Relaxed point defects in Li8Ge2TeSe7 (P21/m)

Each is one defect in a periodic cell, named by the atoms that it adds and removes. Nearby atoms may have rearranged, and its site needn't be the most stable one. Unless it was free, the lattice is the bulk crystal's, which may come from another functional.

One Se vacancy (Ge8Li32Se27Te4, charge +2), loosely relaxed in r2SCAN+rVV10:
71
Lattice="0.0425 8.2019 -6.5984 0.0425 -8.2019 -6.5984 -14.7092 0 0.0455" pbc="T T T"
Li 0.085 0.019 -13.148
Li -9.917 -0.298 -12.179
Li -2.473 0.013 -11.999
Se -12.339 -0.093 -11.651
Se -8.213 -2.046 -11.378
Se -4.931 -0.062 -11.368
Se -1.218 2.056 -11.258
Ge -13.364 -2.056 -10.833
Li -13.377 2.075 -10.644
Li -7.217 0.065 -10.17
Li -7.295 -4.076 -9.82
Li -1.2 -2.043 -9.074
Li -4.459 -0.026 -8.875
Ge -1.224 2.047 -8.902
Li -4.48 3.984 -8.916
Li -4.628 -4.151 -8.687
Se -13.362 -2.099 -8.476
Se -9.753 4.07 -8.468
Se -9.703 -4.288 -8.442
Se -6.424 2.052 -8.428
Te -6.15 -1.955 -8.091
Te -5.903 6.095 -8.088
Se -13.692 -6.138 -8.039
Se -2.231 -4.198 -8.028
Se -2.196 0.102 -7.977
Se -13.687 2.07 -8.043
Se -2.216 3.987 -7.994
Li -12.315 -0.016 -7.776
Li -12.118 -4.13 -7.734
Li -12.191 4.138 -7.694
Ge -8.623 -6.178 -7.559
Ge -8.394 2.61 -7.414
Li -8.54 6.094 -7.39
Li -8.646 -2.463 -7.15
Li 0.033 -4.078 -6.605
Li -0.01 4.047 -6.493
Li -0.032 0.141 -6.415
Li -5.941 -6.14 -5.89
Li -5.829 2.019 -5.816
Ge -5.979 -1.993 -5.539
Ge -5.96 6.122 -5.537
Li -2.515 -4.099 -5.402
Li -2.552 0.006 -5.327
Li -2.562 4.099 -5.34
Se -12.391 -3.991 -5.107
Se -0.935 -2.037 -5.078
Se -12.371 -0.096 -5.149
Te -8.704 2.019 -5.068
Se -12.401 4.206 -5.123
Se -0.942 6.155 -5.075
Te -8.687 -6.144 -4.997
Se -4.984 -4.008 -4.815
Se -8.253 -2.017 -4.715
Se -4.98 -0.067 -4.666
Se -1.244 2.057 -4.669
Se -5.007 4.167 -4.66
Li -10.017 -3.888 -4.496
Li -10.063 4.296 -4.369
Ge -13.402 -2.042 -4.244
Li -10.098 -0.248 -4.229
Li -13.387 2.062 -4.025
Li -7.255 -4.091 -3.436
Li -7.25 -0.09 -3.152
Li -1.25 -2.062 -2.481
Ge -1.263 2.055 -2.303
Li -4.611 0.162 -2.089
Se -13.402 -2.02 -1.885
Se -6.452 2.049 -1.82
Se -9.704 0.018 -1.687
Se -2.244 0.102 -1.423
Li -12.214 0.042 -1.165

One Se vacancy (Ge8Li32Se27Te4, charge -2), loosely relaxed in r2SCAN+rVV10:
71
Lattice="0.0425 8.2019 -6.5984 0.0425 -8.2019 -6.5984 -14.7092 0 0.0455" pbc="T T T"
Li -9.74 -0.343 -12.312
Li -2.509 0.105 -12.043
Se -12.293 -0.095 -11.661
Se -8.045 -1.998 -11.279
Se -4.885 0.009 -11.308
Se -1.091 2.075 -11.325
Ge -13.395 -2.009 -10.853
Li -13.248 2.098 -10.667
Li -7.265 0.277 -10.15
Li -7.395 3.848 -9.794
Li -7.428 -4.05 -9.644
Li -1.333 -2.019 -9.169
Ge -1.142 2.058 -8.955
Li -4.644 -4.356 -8.753
Li -4.688 0.232 -8.722
Li -4.689 3.739 -8.669
Se -9.767 -3.47 -8.497
Se -13.53 -1.989 -8.481
Se -6.493 1.935 -8.253
Se -9.645 3.83 -8.28
Se -13.605 -6.112 -8.105
Se -2.202 -4.201 -8.074
Se -2.225 0.154 -8.087
Se -13.605 2.067 -8.092
Se -2.216 3.97 -8.093
Te -5.743 6.128 -8.057
Te -5.852 -2.061 -7.995
Ge -8.948 -6.055 -7.815
Li -12.019 -3.901 -7.769
Li -11.894 -0.15 -7.831
Li -11.985 4.315 -7.745
Ge -8.944 1.572 -7.579
Li -8.434 5.756 -7.295
Li -8.5 -2.007 -7.108
Li -14.616 -0.007 -6.655
Li -14.637 -4.032 -6.635
Li -14.639 4.155 -6.64
Li -14.637 -8.094 -6.497
Li -6.147 -6.105 -5.873
Li -6.146 2.039 -5.711
Li -2.55 0.084 -5.456
Li -2.54 4.066 -5.455
Ge -5.862 6.176 -5.523
Li -2.562 -4.152 -5.433
Ge -5.9 -2.086 -5.434
Se -0.97 -2.022 -5.155
Se -12.348 -0.124 -5.154
Te -8.814 -6.113 -5.056
Se -12.377 -3.94 -5.124
Se -12.422 4.268 -5.144
Se -0.973 6.196 -5.141
Te -8.79 2.027 -4.915
Se -4.919 -0.066 -4.679
Se -1.156 2.07 -4.722
Se -4.913 4.17 -4.701
Se -4.945 -4.115 -4.647
Se -8.14 -2.067 -4.599
Li -10.014 4.388 -4.351
Ge -13.44 -2.031 -4.268
Li -10.024 -3.923 -4.172
Li -10.042 -0.236 -4.081
Li -13.311 2.07 -4.108
Li -7.45 0.011 -3.009
Li -1.387 -2.025 -2.571
Ge -1.196 2.081 -2.353
Li -4.68 0.306 -2.139
Se -13.592 -2.036 -1.907
Se -6.415 2.081 -1.75
Se -9.771 -0.541 -1.632
Se -2.236 0.164 -1.468
Li -12.129 -0.118 -1.184

One Te vacancy (Ge8Li32Se28Te3, charge +2), loosely relaxed in r2SCAN+rVV10:
71
Lattice="0.0425 8.2019 -6.5984 0.0425 -8.2019 -6.5984 -14.7092 0 0.0455" pbc="T T T"
Li 0.022 0.067 -13.104
Li -2.517 -0.002 -11.894
Se -12.368 -0.086 -11.752
Se -8.219 -1.957 -11.387
Se -4.988 -0.035 -11.251
Se -1.209 2.05 -11.259
Li -10.053 -0.201 -10.958
Ge -13.364 -2.033 -10.822
Li -13.366 2.051 -10.629
Li -7.254 -0.151 -9.651
Li -7.254 4.253 -9.652
Li -1.216 -2.072 -9.068
Li -4.488 -4.176 -8.94
Ge -1.194 2.049 -8.895
Li -4.574 0.163 -8.671
Li -4.575 3.941 -8.673
Se -13.361 -2.024 -8.466
Se -9.652 0.094 -8.46
Se -6.429 2.051 -8.465
Se -9.654 4.012 -8.463
Se -9.703 -4.161 -8.31
Se -13.725 -6.152 -8.055
Te -5.93 -2.101 -8.089
Te -5.931 6.207 -8.092
Se -2.251 -4.217 -7.973
Se -2.199 0.103 -8.023
Se -13.662 2.05 -8.044
Se -2.2 3.996 -8.023
Li -12.229 -4.127 -7.805
Li -12.091 0.002 -7.72
Li -12.093 4.098 -7.722
Ge -8.65 2.049 -7.623
Li -8.606 -1.97 -7.317
Li -8.606 6.074 -7.317
Li -0.019 -4.168 -6.508
Li -14.661 -0.01 -6.548
Li -14.661 4.11 -6.547
Li -5.585 -6.15 -5.939
Li -5.965 2.051 -5.91
Ge -5.968 -2.107 -5.55
Ge -5.967 6.212 -5.545
Li -2.523 -0.005 -5.406
Li -2.523 4.104 -5.406
Li -2.558 -4.099 -5.296
Se -12.411 -4.015 -5.154
Se -0.938 -2.06 -5.071
Se -12.403 -0.12 -5.088
Se -12.4 4.215 -5.09
Se -0.941 6.16 -5.072
Te -8.673 2.052 -5.044
Se -8.26 -2.14 -4.789
Se -5.002 -0.09 -4.808
Se -5.001 4.19 -4.807
Se -5.03 -4.061 -4.652
Se -1.298 2.05 -4.649
Li -10.095 -3.896 -4.363
Li -10.03 -0.223 -4.435
Li -10.029 4.326 -4.433
Ge -13.408 -2.072 -4.223
Li -13.448 2.049 -4.056
Li -7.243 -0.113 -3.38
Li -7.243 4.219 -3.378
Li -1.258 -2.03 -2.469
Li -4.529 0.079 -2.343
Ge -1.301 2.049 -2.291
Se -13.403 -2.078 -1.872
Se -6.422 2.052 -1.765
Se -9.747 0.062 -1.713
Ge -8.693 2.054 -1.627
Se -2.294 0.115 -1.374
Li -12.273 0.025 -1.206

One Te vacancy (Ge8Li32Se28Te3, charge -2), loosely relaxed in r2SCAN+rVV10:
71
Lattice="0.0425 8.2019 -6.5984 0.0425 -8.2019 -6.5984 -14.7092 0 0.0455" pbc="T T T"
Li -2.531 0.029 -12.001
Se -12.448 -0.062 -11.784
Li -9.881 -0.187 -11.512
Se -8.129 -2.08 -11.33
Se -4.928 -0.115 -11.286
Se -1.178 2.052 -11.288
Ge -13.384 -2.02 -10.859
Li -13.328 2.045 -10.629
Li -7.315 -0.135 -9.659
Li -7.319 4.245 -9.656
Li -1.294 -2.066 -9.143
Se -9.782 -0.19 -8.913
Ge -1.17 2.052 -8.917
Se -9.783 4.303 -8.916
Li -4.648 -4.346 -8.761
Li -4.626 0.282 -8.739
Li -4.627 3.828 -8.743
Se -13.485 -2.05 -8.492
Se -6.385 2.054 -8.507
Se -6.342 -6.147 -8.169
Se -13.631 -6.157 -8.143
Se -2.221 -4.239 -8.07
Te -5.836 -2.037 -8.083
Se -2.202 0.116 -8.058
Se -13.629 2.052 -8.061
Se -2.204 3.986 -8.057
Te -5.838 6.146 -8.083
Se -9.597 -4.19 -8.013
Li -12.066 -4.03 -7.789
Li -11.96 -0.136 -7.814
Ge -8.925 2.057 -7.789
Li -11.958 4.233 -7.813
Li -8.671 -1.894 -7.371
Li -8.673 6.003 -7.37
Ge -8.554 -6.146 -6.895
Li 0.02 -4.151 -6.62
Li -14.614 -0.035 -6.604
Li -14.61 4.157 -6.624
Li -6.228 2.053 -5.925
Li -5.832 -6.148 -5.737
Ge -5.937 -1.965 -5.532
Ge -5.938 6.075 -5.53
Li -2.583 -4.133 -5.403
Li -2.566 0.074 -5.437
Li -2.565 4.022 -5.435
Se -12.488 -4.044 -5.18
Se -0.973 -2.041 -5.129
Se -12.314 -0.189 -5.112
Se -12.313 4.288 -5.114
Se -0.972 6.136 -5.126
Li -9.919 -3.907 -4.919
Te -8.8 2.051 -4.864
Se -4.973 -3.978 -4.687
Se -8.17 -2.014 -4.732
Se -4.968 0.049 -4.733
Se -1.148 2.047 -4.729
Se -4.969 4.059 -4.732
Ge -13.428 -2.085 -4.262
Li -13.285 2.053 -4.136
Li -10.013 -0.173 -4.003
Li -10.012 4.278 -4.004
Li -7.433 0.214 -3.106
Li -7.425 3.885 -3.126
Li -1.342 -2.042 -2.553
Ge -1.214 2.046 -2.367
Li -4.692 0.252 -2.165
Se -13.529 -2.053 -1.892
Se -2.265 0.129 -1.474
Se -9.636 0.097 -1.414
Li -12.1 -0.076 -1.192
Li -0.011 -0.009 -0.069

One Te vacancy (Ge8Li32Se28Te3, charge +1, atomic moments summing to 0.7 μB), loosely relaxed in r2SCAN+rVV10:
71
Lattice="0.0425 8.2019 -6.5984 0.0425 -8.2019 -6.5984 -14.7092 0 0.0455" pbc="T T T"
Li 0.028 0.079 -13.119
Li -2.537 0.029 -11.939
Se -12.398 -0.073 -11.737
Se -8.194 -2.033 -11.393
Li -9.956 -0.164 -11.288
Se -1.186 2.05 -11.261
Se -4.993 -0.038 -11.25
Ge -13.39 -2.016 -10.817
Li -13.345 2.05 -10.605
Li -7.146 -3.966 -9.879
Li -7.239 -0.174 -9.665
Li -7.238 4.277 -9.663
Li -1.258 -2.069 -9.09
Li -4.551 -4.335 -8.876
Ge -1.168 2.051 -8.89
Li -4.583 0.221 -8.662
Li -4.583 3.883 -8.661
Se -9.654 0.085 -8.647
Se -9.655 4.017 -8.647
Se -13.424 -2.022 -8.459
Se -6.433 2.051 -8.417
Se -13.693 -6.152 -8.077
Te -5.846 -2.092 -8.097
Te -5.846 6.195 -8.092
Se -2.245 -4.222 -8.007
Se -9.685 -4.143 -8.046
Se -2.196 0.114 -8.028
Se -13.634 2.05 -8.024
Se -2.196 3.987 -8.027
Li -12.201 -4.095 -7.806
Li -12.031 -0.05 -7.74
Ge -8.727 2.052 -7.693
Li -12.031 4.151 -7.739
Li -8.577 -1.895 -7.366
Li -8.579 5.998 -7.367
Li -14.635 -0.053 -6.583
Li -14.635 4.153 -6.582
Li -0.014 -4.18 -6.521
Li -5.815 -6.151 -5.865
Li -6.092 2.052 -5.839
Ge -5.957 -2.088 -5.544
Ge -5.957 6.191 -5.549
Li -2.527 0.018 -5.406
Li -2.527 4.083 -5.405
Li -2.579 -4.13 -5.34
Se -12.441 -4.029 -5.139
Se -0.962 -2.061 -5.086
Se -12.364 -0.156 -5.076
Se -12.364 4.257 -5.076
Se -0.962 6.162 -5.086
Te -8.803 2.051 -4.92
Se -8.238 -2.067 -4.794
Se -4.995 -0.065 -4.785
Se -4.996 4.17 -4.786
Se -5.036 -4.063 -4.651
Li -9.998 -3.937 -4.69
Se -1.247 2.051 -4.675
Ge -13.432 -2.085 -4.218
Li -10.089 -0.264 -4.057
Li -13.406 2.05 -4.09
Li -10.089 4.366 -4.058
Li -7.188 -0.134 -3.279
Li -1.3 -2.032 -2.491
Li -4.594 0.235 -2.276
Ge -1.27 2.051 -2.315
Ge -8.73 2.052 -2.111
Se -13.466 -2.079 -1.86
Se -6.391 2.052 -1.685
Se -9.727 0.045 -1.447
Se -2.287 0.122 -1.408
Li -12.244 -0.006 -1.208

One Te vacancy (Ge8Li32Se28Te3, charge -1, atomic moments summing to 0.6 μB), loosely relaxed in r2SCAN+rVV10:
71
Lattice="0.0425 8.2019 -6.5984 0.0425 -8.2019 -6.5984 -14.7092 0 0.0455" pbc="T T T"
Li -2.543 0.031 -11.991
Se -12.394 -0.068 -11.761
Li -9.844 -0.073 -11.478
Se -8.199 -2.044 -11.354
Se -4.973 -0.076 -11.281
Se -1.185 2.051 -11.282
Ge -13.366 -2.023 -10.855
Li -13.347 2.046 -10.64
Li -7.354 -4.212 -9.736
Li -7.27 -0.145 -9.683
Li -7.27 4.252 -9.684
Li -1.26 -2.06 -9.125
Ge -1.185 2.051 -8.913
Li -4.638 -4.344 -8.751
Se -9.698 0.025 -8.77
Se -9.697 4.083 -8.773
Li -4.606 0.23 -8.734
Li -4.607 3.876 -8.734
Se -13.433 -2.044 -8.491
Se -6.375 2.053 -8.472
Se -13.651 -6.155 -8.119
Se -9.611 -4.196 -8.142
Se -2.223 -4.226 -8.052
Te -5.879 -2.056 -8.086
Se -13.642 2.051 -8.062
Te -5.879 6.161 -8.085
Se -2.201 0.111 -8.041
Se -2.203 3.99 -8.041
Li -12.069 -4.053 -7.785
Li -11.995 -0.075 -7.807
Li -11.993 4.175 -7.807
Ge -8.771 2.055 -7.715
Li -8.69 -1.931 -7.37
Li -8.689 6.036 -7.369
Ge -8.589 -6.15 -7.002
Li 0.029 -4.143 -6.607
Li -14.635 -0.029 -6.588
Li -14.632 4.14 -6.599
Li -6.134 2.054 -5.877
Li -5.826 -6.15 -5.836
Ge -5.977 -2.008 -5.527
Ge -5.975 6.114 -5.527
Li -2.593 -4.134 -5.39
Li -2.578 0.05 -5.409
Li -2.574 4.051 -5.408
Se -12.438 -4.036 -5.156
Se -0.954 -2.056 -5.115
Se -12.343 -0.166 -5.125
Se -12.341 4.265 -5.128
Se -0.952 6.154 -5.114
Te -8.817 2.053 -4.999
Li -9.885 -4.024 -4.887
Se -8.244 -2.051 -4.757
Se -5.02 -4.021 -4.682
Se -5.005 -0.004 -4.714
Se -1.191 2.049 -4.71
Se -5.003 4.11 -4.714
Ge -13.413 -2.079 -4.255
Li -10.038 -0.171 -4.1
Li -13.335 2.052 -4.114
Li -10.039 4.277 -4.097
Li -7.397 0.115 -3.135
Li -1.309 -2.044 -2.532
Ge -1.235 2.049 -2.347
Li -4.682 0.248 -2.153
Se -13.479 -2.058 -1.889
Se -6.425 2.053 -1.66
Se -9.649 0.098 -1.547
Se -2.268 0.122 -1.456
Li -12.104 -0.05 -1.191
Li -0.003 0.002 -0.045

One Ge vacancy (Ge7Li32Se28Te4, charge -4), relaxed in r2SCAN+rVV10:
71
Lattice="0.0425 8.2019 -6.5984 0.0425 -8.2019 -6.5984 -14.7092 0 0.0455" pbc="T T T"
Li -2.356 0.042 -12.256
Se -12.362 -0.202 -11.912
Se -4.62 -0.215 -11.356
Te -8.817 2.05 -11.447
Se -1.129 2.051 -11.354
Li -6.037 2.049 -11.208
Se -7.983 -2.009 -11.148
Ge -13.429 -2.054 -10.922
Li -10.028 -0.328 -10.879
Li -13.279 2.051 -10.874
Li -1.446 -1.996 -9.3
Li -7.719 0.014 -9.136
Li -7.718 4.086 -9.138
Ge -1.243 2.051 -9.003
Li -4.654 0.285 -8.875
Li -4.654 3.812 -8.874
Li -4.753 -4.312 -8.71
Se -13.667 -1.947 -8.57
Se -6.287 2.049 -8.606
Se -10.018 -0.725 -8.46
Se -10.017 4.823 -8.458
Se -9.514 -4.15 -8.286
Se -13.679 -6.15 -8.187
Se -2.26 -4.225 -8.227
Se -13.686 2.05 -8.183
Se -6.365 -6.153 -8.096
Se -2.255 0.137 -8.089
Se -2.254 3.965 -8.089
Te -5.852 -1.974 -8.015
Te -5.851 6.073 -8.015
Li -12.148 0.049 -7.807
Li -12.148 4.051 -7.808
Li -11.417 -2.722 -7.574
Li -11.415 6.821 -7.571
Ge -8.67 -6.152 -7.404
Li -14.435 -3.94 -7.068
Li -8.5 -2.144 -7.118
Li -8.499 6.242 -7.12
Li 0.003 0.095 -6.59
Li 0.004 4.006 -6.589
Li -6.303 2.05 -6.119
Li -2.398 -4.142 -5.657
Ge -5.839 -1.976 -5.457
Li -2.623 0.105 -5.471
Li -2.623 3.996 -5.472
Ge -5.839 6.074 -5.459
Se -12.404 -3.899 -5.314
Se -0.986 -2.013 -5.246
Te -8.829 2.05 -5.202
Se -0.986 6.114 -5.247
Se -12.368 -0.131 -5.121
Se -12.369 4.233 -5.121
Se -4.663 -3.888 -4.757
Se -1.135 2.051 -4.839
Se -4.987 0.117 -4.698
Se -4.987 3.982 -4.698
Se -8.025 -2.093 -4.549
Li -10.071 -3.775 -4.278
Ge -13.471 -2.046 -4.324
Li -9.942 -0.142 -4.237
Li -9.942 4.241 -4.237
Li -13.251 2.051 -4.073
Li -7.421 0.428 -3.398
Li -7.422 3.671 -3.399
Li -1.488 -2.104 -2.701
Ge -1.206 2.052 -2.451
Li -4.795 0.209 -2.112
Se -13.708 -2.154 -1.972
Se -9.556 0.048 -1.687
Se -2.301 0.126 -1.63
Li -14.476 -0.159 -0.472

One Ge vacancy (Ge7Li32Se28Te4, charge -3, atomic moments summing to 0.6 μB), loosely relaxed in r2SCAN+rVV10:
71
Lattice="0.0425 8.2019 -6.5984 0.0425 -8.2019 -6.5984 -14.7092 0 0.0455" pbc="T T T"
Li -2.4 0.044 -12.196
Se -12.279 -0.234 -11.823
Te -8.808 2.05 -11.488
Se -8.08 -1.994 -11.266
Se -4.708 -0.139 -11.311
Se -1.144 2.049 -11.33
Li -6.111 2.05 -11.028
Ge -13.4 -2.087 -10.894
Li -13.291 2.05 -10.878
Li -10.018 -0.289 -10.638
Li -1.402 -2.004 -9.24
Li -7.652 -0.011 -8.954
Ge -1.226 2.05 -8.978
Li -7.65 4.114 -8.954
Li -4.641 0.305 -8.781
Li -4.641 3.797 -8.78
Li -4.749 -4.356 -8.676
Se -9.612 -4.27 -8.504
Se -13.611 -2.008 -8.542
Se -6.341 2.051 -8.417
Se -2.272 -4.22 -8.176
Se -9.93 -0.612 -8.155
Se -13.666 2.05 -8.183
Se -9.929 4.713 -8.155
Se -13.699 -6.152 -8.086
Se -2.234 0.138 -8.052
Se -2.235 3.962 -8.051
Te -5.821 -2.012 -8.014
Te -5.818 6.111 -8.004
Li -12.223 -0.001 -7.821
Li -12.223 4.101 -7.822
Ge -8.712 -6.152 -7.471
Li -11.377 -2.8 -7.545
Li -11.377 6.9 -7.546
Li -8.451 -2.443 -7.284
Li -8.45 6.544 -7.284
Li -14.452 -3.947 -6.972
Li 0.001 0.145 -6.499
Li 0.001 3.955 -6.499
Li -6.125 2.052 -5.926
Li -9.843 -0.355 -5.661
Li -9.842 4.456 -5.659
Li -2.441 -4.146 -5.598
Ge -5.886 6.149 -5.456
Ge -5.886 -2.049 -5.446
Li -2.612 0.073 -5.414
Li -2.613 4.028 -5.414
Se -12.322 -3.868 -5.224
Se -0.964 -2.033 -5.202
Te -8.825 2.05 -5.201
Se -0.964 6.133 -5.202
Se -12.404 -0.081 -5.121
Se -12.404 4.181 -5.121
Se -1.167 2.05 -4.768
Se -4.749 -3.967 -4.712
Se -8.127 -2.107 -4.667
Se -5.003 0.021 -4.663
Se -5.004 4.084 -4.664
Ge -13.442 -2.015 -4.296
Li -10.062 -3.814 -4.039
Li -13.222 2.05 -3.952
Li -7.502 0.221 -3.42
Li -7.503 3.878 -3.421
Li -1.445 -2.098 -2.641
Ge -1.212 2.049 -2.375
Li -4.792 0.254 -2.075
Se -13.654 -2.094 -1.943
Se -9.655 0.169 -1.906
Se -6.499 2.051 -1.685
Se -2.315 0.118 -1.577
Li -14.494 -0.155 -0.374

One interstitial Se atom (Ge8Li32Se29Te4, charge -2), loosely relaxed in r2SCAN+rVV10:
73
Lattice="0.0425 8.2019 -6.5984 0.0425 -8.2019 -6.5984 -14.7092 0 0.0455" pbc="T T T"
Li -14.614 0.046 -13.021
Li -2.489 0.349 -11.897
Se -12.252 -0.186 -11.739
Se -0.915 -1.977 -11.599
Se -4.976 -0.36 -11.463
Se -0.539 2.05 -11.366
Li -9.902 -0.194 -11.019
Ge -13.367 -2.047 -10.805
Li -12.931 2.049 -10.457
Se -3.656 2.05 -10.298
Li -7.236 -0.063 -9.999
Ge -1.416 2.05 -9.094
Li -1.182 -2.067 -9.017
Li -4.453 0.156 -8.897
Li -4.453 3.943 -8.896
Li -4.652 -4.196 -8.803
Se -9.655 -4.196 -8.451
Se -9.761 0.069 -8.493
Se -6.504 2.049 -8.528
Se -9.761 4.03 -8.493
Se -13.336 -2.054 -8.447
Te -6.042 -1.949 -8.245
Te -6.043 6.049 -8.244
Se -13.688 -6.152 -8.059
Se -2.256 -4.222 -7.975
Se -13.711 2.049 -8.005
Se -2.091 0.033 -7.926
Se -2.091 4.067 -7.926
Li -12.076 -4.095 -7.759
Li -12.138 0.067 -7.726
Ge -8.722 2.05 -7.7
Li -12.138 4.031 -7.725
Ge -8.621 -6.152 -7.618
Li -8.735 -2.013 -7.407
Li -8.735 6.111 -7.407
Li -14.662 0.087 -6.5
Li -14.662 4.013 -6.501
Li -14.656 -4.149 -6.422
Li -6.082 2.049 -6.003
Li -5.753 -6.153 -5.706
Ge -6.082 -1.856 -5.681
Ge -6.082 5.955 -5.68
Li -2.587 -0.014 -5.37
Li -2.587 4.114 -5.37
Li -2.531 -4.449 -5.296
Te -8.613 -6.153 -5.081
Se -12.295 -3.917 -5.141
Se -12.449 -0.087 -5.083
Te -8.767 2.049 -5.126
Se -12.449 4.186 -5.083
Se -0.958 -2.125 -5
Se -5.019 -3.742 -4.864
Se -8.363 -1.96 -4.883
Se -8.363 6.058 -4.882
Se -5.066 0.102 -4.807
Se -5.066 3.997 -4.807
Se -1.284 2.05 -4.634
Li -9.944 -3.91 -4.42
Li -10.071 -0.142 -4.393
Li -10.07 4.24 -4.394
Ge -13.409 -2.056 -4.206
Li -13.451 2.049 -4.044
Li -7.278 -4.04 -3.4
Li -7.367 0.049 -3.347
Li -7.367 4.049 -3.347
Li -1.224 -2.035 -2.418
Ge -1.289 2.05 -2.274
Li -4.694 0.094 -2.204
Se -9.697 0.093 -1.853
Se -13.378 -2.049 -1.848
Se -6.4 2.049 -1.759
Se -2.299 0.12 -1.377
Li -12.119 -0.009 -1.161

One interstitial Se atom (Ge8Li32Se29Te4, charge -1, atomic moments summing to 0.6 μB), loosely relaxed in r2SCAN+rVV10:
73
Lattice="0.0425 8.2019 -6.5984 0.0425 -8.2019 -6.5984 -14.7092 0 0.0455" pbc="T T T"
Li 0.084 -0.017 -13.134
Li -2.538 0.148 -11.948
Se -12.334 -0.132 -11.697
Se -5.013 -0.379 -11.548
Se -0.745 2.05 -11.161
Li -9.93 -0.189 -11.078
Ge -13.387 -2.023 -10.757
Se -3.619 2.049 -10.645
Li -12.924 2.05 -10.387
Li -7.267 -0.071 -10.029
Li -1.226 -2.048 -9.007
Li -4.431 0.246 -9.035
Li -4.431 3.853 -9.035
Li -4.676 -4.203 -8.752
Ge -1.083 2.05 -8.795
Se -6.462 2.049 -8.565
Se -9.655 -4.189 -8.46
Se -9.731 0.073 -8.536
Se -9.731 4.025 -8.536
Se -13.386 -2.046 -8.394
Te -5.984 -1.891 -8.273
Te -5.983 5.989 -8.273
Se -13.7 -6.152 -7.997
Se -2.255 -4.22 -7.982
Se -2.117 0.102 -7.926
Se -13.557 2.05 -7.879
Se -2.118 3.997 -7.926
Li -12.068 -4.089 -7.747
Ge -8.693 2.049 -7.738
Ge -8.63 -6.152 -7.627
Li -12.051 -0.052 -7.619
Li -12.051 4.152 -7.619
Li -8.691 -2.01 -7.456
Li -8.691 6.109 -7.456
Li 0.042 -4.086 -6.536
Li 0.038 -0.004 -6.464
Li 0.038 4.104 -6.464
Li -6.039 2.049 -6.03
Li -5.767 -6.153 -5.811
Ge -6.109 -1.809 -5.709
Ge -6.109 5.908 -5.709
Li -2.581 -4.251 -5.349
Li -2.613 0.016 -5.333
Li -2.612 4.084 -5.333
Te -8.74 2.05 -5.169
Te -8.624 -6.152 -5.101
Se -12.377 -3.971 -5.098
Se -0.976 -2.096 -4.987
Se -12.443 -0.118 -5.019
Se -12.442 4.218 -5.02
Se -0.976 6.195 -4.987
Se -5.055 -3.724 -4.95
Se -8.385 -1.953 -4.921
Se -8.385 6.052 -4.921
Se -5.077 0.106 -4.779
Se -5.077 3.993 -4.779
Se -1.253 2.049 -4.63
Li -9.972 -3.914 -4.48
Li -10.048 -0.127 -4.395
Li -10.047 4.226 -4.395
Ge -13.431 -2.08 -4.158
Li -13.423 2.05 -3.99
Li -7.309 -4.032 -3.431
Li -7.363 0.009 -3.333
Li -7.363 4.09 -3.333
Li -1.269 -2.054 -2.408
Ge -1.279 2.049 -2.269
Li -4.719 0.099 -2.154
Se -9.697 0.087 -1.862
Se -13.429 -2.057 -1.796
Se -6.426 2.049 -1.804
Se -2.298 0.117 -1.383
Li -12.111 -0.014 -1.148

One interstitial Te atom (Ge8Li32Se28Te5, charge -2), loosely relaxed in r2SCAN+rVV10:
73
Lattice="0.0425 8.2019 -6.5984 0.0425 -8.2019 -6.5984 -14.7092 0 0.0455" pbc="T T T"
Li -2.533 0.11 -12.086
Se -12.321 -0.116 -11.763
Te -8.589 1.923 -11.466
Se -7.972 -2.005 -11.36
Se -1.135 1.997 -11.26
Se -4.827 0.017 -11.181
Ge -13.526 -1.981 -11
Li -9.983 -0.33 -10.668
Li -13.423 1.745 -10.476
Li -7.231 3.906 -9.905
Li -7.28 0.108 -9.773
Li -7.473 -4.058 -9.683
Li -1.492 -2.033 -9.286
Li -12.294 -4.06 -9.192
Se -9.946 -2.947 -9.174
Ge -1.22 2.002 -8.893
Li -4.622 -4.311 -8.687
Se -13.702 -1.969 -8.66
Li -4.637 3.917 -8.746
Li -4.685 0.203 -8.6
Se -9.524 0.18 -8.19
Li -12.154 4.049 -8.219
Se -6.338 2.126 -8.134
Se -2.26 3.963 -8.099
Se -9.59 4.168 -8.113
Se -2.188 -4.192 -8.042
Te -5.957 -2.069 -7.997
Se -2.279 0.083 -8.015
Te -5.704 6.228 -8.031
Se -13.736 1.956 -7.949
Ge -8.802 -5.952 -7.576
Li -11.6 -1.111 -7.492
Ge -8.619 2.154 -7.352
Li -8.402 6.279 -7.293
Li -8.671 -2.014 -7.132
Li -14.274 -3.957 -6.834
Te -11.035 -3.727 -6.838
Li -14.561 -0.207 -6.782
Li 0.013 4.145 -6.759
Li -6.025 -6.201 -5.814
Li -5.982 2.109 -5.572
Li -2.565 4.047 -5.521
Ge -5.778 6.228 -5.488
Li -2.456 -4.195 -5.445
Ge -5.887 -2.065 -5.441
Li -2.484 -0.027 -5.425
Se -12.568 4.215 -5.201
Se -1.096 6.191 -5.248
Se -0.886 -2.113 -5.136
Se -12.361 -0.279 -5.087
Li -9.996 4.5 -5.137
Te -8.722 2.092 -4.795
Se -4.887 -4.083 -4.69
Se -4.865 -0.071 -4.701
Se -1.284 2.049 -4.749
Se -4.85 4.232 -4.634
Se -8.085 -2.052 -4.538
Se -12.45 -4.173 -4.329
Li -13.494 1.91 -4.294
Li -9.876 -3.988 -4.2
Li -9.971 -0.229 -4.202
Ge -13.463 -2.074 -4.033
Li -7.342 0.052 -2.989
Li -1.409 -2.029 -2.54
Ge -1.257 2.093 -2.397
Li -4.619 0.336 -2.184
Se -13.61 -1.951 -1.69
Se -9.669 -0.032 -1.712
Se -6.301 2.073 -1.702
Se -13.695 2.098 -1.645
Se -2.257 0.17 -1.484
Li -12.049 -0.002 -1.16
Li 0.002 0.044 -0.129
